Relaxed crystal structures

CeOs2 (Fd-3m), relaxed in PBE:
{"group": "Fd-3m", "origin": 2, "cell": {"a": 7.628}, "sites": [["Ce", "8a", 0.125, 0.125, 0.125], ["Os", "16d", 0.5, 0.5, 0.5]]}

ThOs2 (Fd-3m), relaxed in PBE:
{"group": "Fd-3m", "origin": 2, "cell": {"a": 7.723}, "sites": [["Th", "8a", 0.125, 0.125, 0.125], ["Os", "16d", 0.5, 0.5, 0.5]]}

YRe2 (Fd-3m), relaxed in PBE:
{"group": "Fd-3m", "origin": 2, "cell": {"a": 7.671}, "sites": [["Y", "8a", 0.125, 0.125, 0.125], ["Re", "16d", 0.5, 0.5, 0.5]]}

LaRe2 (Fd-3m), relaxed in PBE:
{"group": "Fd-3m", "origin": 2, "cell": {"a": 7.849}, "sites": [["La", "8a", 0.125, 0.125, 0.125], ["Re", "16d", 0.5, 0.5, 0.5]]}

YIr2 (Fd-3m), relaxed in PBE:
{"group": "Fd-3m", "origin": 2, "cell": {"a": 7.58}, "sites": [["Y", "8a", 0.125, 0.125, 0.125], ["Ir", "16d", 0.5, 0.5, 0.5]]}

CeRe2 (Fd-3m), relaxed in PBE:
{"group": "Fd-3m", "origin": 2, "cell": {"a": 7.717}, "sites": [["Ce", "8a", 0.125, 0.125, 0.125], ["Re", "16d", 0.5, 0.5, 0.5]]}

CeTc2 (Fd-3m), relaxed in PBE:
{"group": "Fd-3m", "origin": 2, "cell": {"a": 7.653}, "sites": [["Ce", "8a", 0.125, 0.125, 0.125], ["Tc", "16d", 0.5, 0.5, 0.5]]}
